Relaxed structures: In0.375Ga0.625Sb/In0.3125Al0.4375Ga0.25Sb on In0.125Al0.875Sb(001)

Each layer is strained to the substrate's lattice, and an alloy is one quasirandom cell.

Bulk In0.375Ga0.625Sb, strained in its (001) plane (In0.375Ga0.625Sb), relaxed in r2SCAN+rVV10:
{"group": "Pm", "cell": {"a": 8.782, "b": 8.782, "c": 12.647, "beta": 90.0}, "sites": [["Ga", "1a", 0.5033, 0, 0.0585], ["Ga", "1a", 0.5053, 0, 0.5668], ["Ga", "1a", 0.9963, 0, 0.0591], ["Ga", "1b", 0.5042, 0.5, 0.058], ["Ga", "2c", 0.2543, 0.2463, 0.8168], ["Ga", "2c", 0.7452, 0.2459, 0.3077], ["Ga", "2c", 0.7467, 0.2463, 0.8164], ["In", "1a", 0.9949, 0, 0.5664], ["In", "1b", 0.5051, 0.5, 0.566], ["In", "1b", 0.9938, 0.5, 0.5662], ["In", "1b", 0.9975, 0.5, 0.0591], ["In", "2c", 0.2536, 0.2454, 0.3087], ["Sb", "1a", 0.2501, 0, 0.9414], ["Sb", "1a", 0.2617, 0, 0.4471], ["Sb", "1a", 0.7382, 0, 0.4327], ["Sb", "1a", 0.7498, 0, 0.9377], ["Sb", "1b", 0.2493, 0.5, 0.4378], ["Sb", "1b", 0.2618, 0.5, 0.9334], ["Sb", "1b", 0.7395, 0.5, 0.9297], ["Sb", "1b", 0.7492, 0.5, 0.4233], ["Sb", "2c", 0.5022, 0.239, 0.6937], ["Sb", "2c", 0.5092, 0.2499, 0.177], ["Sb", "2c", 0.9899, 0.2382, 0.1857], ["Sb", "2c", 0.999, 0.25, 0.7023]]}

Bulk In0.3125Al0.4375Ga0.25Sb, strained in its (001) plane (7 Al, 4 Ga, 5 In and 16 Sb atoms), relaxed in r2SCAN+rVV10:
32
Lattice="8.7823 0 0 0 8.7823 0 0 0 12.6293" pbc="T T T"
Al 0.002 4.417 0.789
Al 4.389 4.422 0.786
Ga 0.007 8.747 0.785
Al 4.391 8.751 0.784
Sb 6.584 -0.001 2.332
Sb 6.585 4.39 2.321
Sb 2.197 4.488 2.28
Sb 2.201 8.686 2.293
In 2.211 2.205 3.885
Al 6.569 2.205 3.88
Ga 2.208 6.576 3.874
Al 6.572 6.576 3.872
Sb 0.02 6.583 5.347
Sb 4.367 6.509 5.42
Sb 8.697 2.195 5.453
Sb 4.472 2.281 5.529
In 0.015 4.424 7.113
Al 4.374 4.427 7.107
In 0.02 8.746 7.106
In 4.375 8.753 7.099
Sb 6.501 4.49 8.696
Sb 2.272 4.392 8.782
Sb 6.588 8.69 8.771
Sb 2.2 0.004 8.852
Ga 2.207 2.209 10.341
In 6.577 2.215 10.326
Ga 2.207 6.576 10.333
Al 6.577 6.572 10.324
Sb 8.779 6.577 11.843
Sb 0.087 2.195 11.939
Sb 4.397 6.585 11.854
Sb 4.303 2.197 11.953

A superlattice of the two layers (12 Al, 21 Ga, 15 In and 48 Sb atoms), relaxed in r2SCAN:
96
Lattice="8.7823 0 0 0 8.7823 0 0 0 37.9149" pbc="T T T"
Ga 4.406 4.446 0.684
Ga 8.767 4.457 0.695
Ga 4.409 8.722 0.709
In 8.769 8.734 0.757
Sb 2.201 4.477 2.186
Sb 6.581 4.5 2.222
Sb 2.313 8.688 2.316
Sb 6.472 8.671 2.352
In 2.241 2.232 3.871
In 6.542 2.234 3.875
Ga 2.237 6.54 3.865
Ga 6.547 6.541 3.906
Sb 0.01 6.578 5.348
Sb 0.001 2.189 5.512
Sb 4.382 6.482 5.472
Sb 4.39 2.302 5.638
In 0.003 4.43 7.152
Ga 4.388 4.435 7.168
In 0.003 8.73 7.155
In 4.388 8.741 7.16
Sb 2.292 4.409 8.778
Sb 6.489 4.41 8.774
Sb 2.197 8.775 8.89
Sb 6.585 8.774 8.885
Ga 2.23 2.237 10.34
Ga 6.551 2.237 10.34
Ga 2.23 6.555 10.336
Ga 6.551 6.555 10.336
Sb 0.001 2.309 11.81
Sb 0 6.487 11.77
Sb 4.388 2.202 11.925
Sb 4.39 6.581 11.885
Ga 0.001 4.425 13.408
Ga 4.388 4.419 13.43
In 0.002 8.766 13.383
Ga 4.387 8.755 13.418
Sb 2.187 4.471 14.943
Sb 6.594 4.465 14.931
Sb 2.275 8.697 15.006
Sb 6.504 8.704 14.993
Ga 6.575 6.57 16.546
In 2.205 2.207 16.599
In 6.574 2.208 16.595
Ga 2.204 6.57 16.579
Sb 4.411 6.566 18.1
Sb 8.76 6.594 18.092
Sb 4.391 2.205 18.323
Sb 8.779 2.173 18.305
Al 4.412 4.448 19.734
Al 8.759 4.439 19.705
Al 4.412 8.719 19.703
Ga 8.763 8.717 19.736
Sb 2.188 4.497 21.191
Sb 2.207 8.672 21.208
Sb 6.591 4.415 21.285
Sb 6.573 8.753 21.297
In 2.21 2.204 22.803
Al 6.569 2.205 22.817
Ga 2.207 6.573 22.811
Al 6.572 6.574 22.856
Sb 0.029 6.584 24.308
Sb 8.701 2.193 24.392
Sb 4.357 6.504 24.38
Sb 4.468 2.281 24.467
In 0.02 4.418 26.069
Al 4.37 4.421 26.062
In 0.025 8.75 26.064
In 4.371 8.756 26.054
Sb 2.275 4.389 27.746
Sb 6.5 4.491 27.653
Sb 6.588 8.69 27.731
Sb 2.2 0.006 27.818
Ga 2.209 2.21 29.311
In 6.577 2.217 29.29
Ga 2.209 6.575 29.303
Al 6.576 6.573 29.291
Sb 4.398 6.589 30.834
Sb 8.779 6.571 30.818
Sb 0.087 2.203 30.908
Sb 4.304 2.192 30.926
Al 0.007 4.414 32.409
Al 4.386 4.417 32.387
Ga 0.01 8.752 32.377
Al 4.388 8.754 32.406
Sb 6.603 0.011 33.935
Sb 6.573 4.378 33.928
Sb 2.21 4.483 33.905
Sb 2.184 8.69 33.912
In 2.209 2.202 35.526
Al 6.576 2.204 35.509
Ga 2.207 6.579 35.5
Al 6.58 6.578 35.452
Sb 8.781 6.52 36.962
Sb 4.397 6.596 37.016
Sb 8.694 2.28 37.115
Sb 4.479 2.182 37.172
